Relaxed structures: monolayer HfSe2 on Bi(01-12)

The learned potential PET-MAD placed the sheet on the contact. DFT then relaxed the sheet and the contact's outer planes.

The sheet on a slab of the contact (Bi54Hf16Se32), relaxed in r2SCAN+rVV10:
102
Lattice="-3.7545 13.0059 0 -15.0179 0 0 0 0 26.9242" pbc="T T F"
Bi -14.519 0.157 7.127
Bi -6.693 0.257 7.113
Bi -9.93 1.602 7.127
Bi -2.104 1.702 7.113
Bi -5.341 3.048 7.127
Bi -12.533 3.147 7.113
Bi -15.77 4.493 7.127
Bi -7.945 4.592 7.113
Bi -11.181 5.938 7.127
Bi -3.356 6.037 7.113
Bi -6.592 7.383 7.127
Bi -13.785 7.482 7.113
Bi -17.021 8.828 7.127
Bi -9.196 8.928 7.113
Bi -12.433 10.273 7.127
Bi -4.607 10.373 7.113
Bi -7.844 11.718 7.127
Bi -15.036 11.818 7.113
Bi -7.259 0.079 10.248
Bi -2.67 1.524 10.248
Bi -13.1 2.969 10.248
Bi -8.511 4.414 10.248
Bi -3.922 5.859 10.248
Bi -14.351 7.304 10.248
Bi -9.762 8.749 10.248
Bi -5.173 10.194 10.248
Bi -15.602 11.639 10.248
Bi -14.452 0.178 10.276
Bi -9.863 1.623 10.276
Bi -5.274 3.068 10.276
Bi -15.703 4.514 10.276
Bi -11.114 5.959 10.276
Bi -6.526 7.404 10.276
Bi -16.955 8.849 10.276
Bi -12.366 10.294 10.276
Bi -7.777 11.739 10.276
Bi -14.715 0.059 13.425
Bi -6.843 0.233 13.364
Bi -10.127 1.5 13.428
Bi -2.244 1.682 13.368
Bi -5.542 2.947 13.422
Bi -12.681 3.118 13.367
Bi -15.964 4.392 13.43
Bi -8.088 4.576 13.365
Bi -11.386 5.836 13.421
Bi -3.5 6.006 13.37
Bi -6.784 7.284 13.43
Bi -13.932 7.467 13.363
Bi -17.226 8.724 13.422
Bi -9.337 8.898 13.371
Bi -12.625 10.175 13.427
Bi -4.757 10.354 13.363
Bi -8.046 11.614 13.425
Bi -15.175 11.793 13.37
Se -14.131 2.831 16.764
Se -10.367 2.844 16.778
Se -6.614 2.838 16.795
Se -2.869 2.832 16.782
Se -16 6.093 16.77
Se -12.244 6.091 16.796
Se -8.499 6.084 16.785
Se -4.747 6.082 16.768
Se -14.128 9.337 16.788
Se -10.379 9.334 16.774
Se -6.617 9.34 16.764
Se -2.857 9.344 16.793
Se -16.01 12.586 16.778
Se -12.252 12.588 16.762
Se -8.489 12.598 16.787
Se -4.739 12.59 16.791
Hf -8.49 1.745 18.346
Hf -12.242 1.751 18.338
Hf -14.122 4.997 18.339
Hf -2.855 5.003 18.342
Hf -8.488 8.253 18.347
Hf -4.736 8.25 18.335
Hf -10.367 11.504 18.335
Hf -4.738 1.753 18.37
Hf -0.984 1.751 18.357
Hf -10.368 5.002 18.368
Hf -6.618 5.003 18.361
Hf -15.998 8.251 18.363
Hf -12.25 8.256 18.365
Hf -17.881 11.508 18.368
Hf -14.123 11.504 18.352
Hf -6.612 11.501 18.354
Se -14.126 0.676 19.905
Se -10.378 0.67 19.897
Se -6.628 0.66 19.902
Se -2.863 0.667 19.909
Se -16.008 3.924 19.899
Se -12.261 3.913 19.9
Se -8.497 3.915 19.909
Se -4.739 3.928 19.907
Se -14.132 7.164 19.907
Se -10.37 7.177 19.909
Se -6.62 7.178 19.901
Se -2.873 7.167 19.898
Se -16.003 10.426 19.909
Se -12.25 10.43 19.903
Se -8.503 10.422 19.896
Se -4.749 10.415 19.904

The sheet on a slab of the contact (Bi72Hf16Se32), relaxed in r2SCAN+rVV10:
120
Lattice="-3.7545 13.0059 0 -15.0179 0 0 0 0 30.0828" pbc="T T F"
Bi -13.952 0.336 6.832
Bi -9.364 1.781 6.832
Bi -4.775 3.226 6.832
Bi -15.204 4.671 6.832
Bi -10.615 6.116 6.832
Bi -6.026 7.561 6.832
Bi -16.455 9.006 6.832
Bi -11.867 10.451 6.832
Bi -7.278 11.896 6.832
Bi -6.76 0.236 7.247
Bi -2.171 1.681 7.247
Bi -12.6 3.126 7.247
Bi -8.011 4.571 7.247
Bi -3.423 6.016 7.247
Bi -13.852 7.461 7.247
Bi -9.263 8.906 7.247
Bi -4.674 10.352 7.247
Bi -15.103 11.797 7.247
Bi -14.519 0.157 9.866
Bi -9.93 1.602 9.866
Bi -5.341 3.048 9.866
Bi -15.77 4.493 9.866
Bi -11.181 5.938 9.866
Bi -6.592 7.383 9.866
Bi -17.021 8.828 9.866
Bi -12.433 10.273 9.866
Bi -7.844 11.718 9.866
Bi -6.693 0.257 10.261
Bi -2.104 1.702 10.261
Bi -12.533 3.147 10.261
Bi -7.945 4.592 10.261
Bi -3.356 6.037 10.261
Bi -13.785 7.482 10.261
Bi -9.196 8.928 10.261
Bi -4.607 10.373 10.261
Bi -15.036 11.818 10.261
Bi -14.452 0.178 13.394
Bi -9.863 1.623 13.394
Bi -5.274 3.068 13.394
Bi -15.703 4.514 13.394
Bi -11.114 5.959 13.394
Bi -6.526 7.404 13.394
Bi -16.955 8.849 13.394
Bi -12.366 10.294 13.394
Bi -7.777 11.739 13.394
Bi -7.259 0.079 13.761
Bi -2.67 1.524 13.761
Bi -13.1 2.969 13.761
Bi -8.511 4.414 13.761
Bi -3.922 5.859 13.761
Bi -14.351 7.304 13.761
Bi -9.762 8.749 13.761
Bi -5.173 10.194 13.761
Bi -15.602 11.639 13.761
Bi -14.777 0.033 16.43
Bi -10.204 1.491 16.42
Bi -5.601 2.929 16.428
Bi -16.041 4.375 16.421
Bi -11.447 5.825 16.425
Bi -6.858 7.26 16.425
Bi -17.293 8.72 16.421
Bi -12.693 10.148 16.428
Bi -8.119 11.61 16.419
Bi -6.949 0.215 16.79
Bi -2.336 1.641 16.785
Bi -12.786 3.108 16.791
Bi -8.182 4.531 16.786
Bi -3.601 5.997 16.79
Bi -14.031 7.426 16.787
Bi -9.433 8.88 16.787
Bi -4.861 10.324 16.789
Bi -15.267 11.762 16.786
Se -14.978 2.478 19.954
Se -11.219 2.488 19.973
Se -7.464 2.483 19.964
Se -3.726 2.489 19.973
Se -13.095 5.734 19.969
Se -9.353 5.741 19.971
Se -5.598 5.729 19.958
Se -1.832 5.74 19.967
Se -14.98 8.992 19.967
Se -11.234 8.983 19.965
Se -7.463 8.989 19.958
Se -3.709 8.986 19.973
Se -16.868 12.239 19.971
Se -13.097 12.237 19.954
Se -9.342 12.241 19.975
Se -5.59 12.24 19.964
Hf -13.101 1.397 21.537
Hf -9.341 1.395 21.531
Hf -1.838 1.399 21.543
Hf -14.974 4.645 21.529
Hf -11.222 4.65 21.549
Hf -7.471 4.65 21.546
Hf -3.715 4.651 21.539
Hf -16.852 7.901 21.544
Hf -9.346 7.903 21.54
Hf -5.589 7.897 21.529
Hf -14.977 11.155 21.541
Hf -11.223 11.15 21.533
Hf -7.464 11.151 21.537
Hf -5.593 1.399 21.553
Hf -13.103 7.902 21.55
Hf -3.717 11.154 21.552
Se -14.979 0.32 23.097
Se -11.221 0.315 23.085
Se -7.473 0.312 23.093
Se -3.71 0.314 23.094
Se -13.105 3.565 23.092
Se -9.343 3.563 23.093
Se -5.593 3.571 23.099
Se -1.834 3.568 23.086
Se -14.977 6.814 23.093
Se -11.222 6.822 23.098
Se -7.467 6.821 23.088
Se -3.717 6.817 23.09
Se -16.852 10.071 23.096
Se -13.101 10.074 23.093
Se -9.346 10.069 23.087
Se -5.594 10.065 23.093
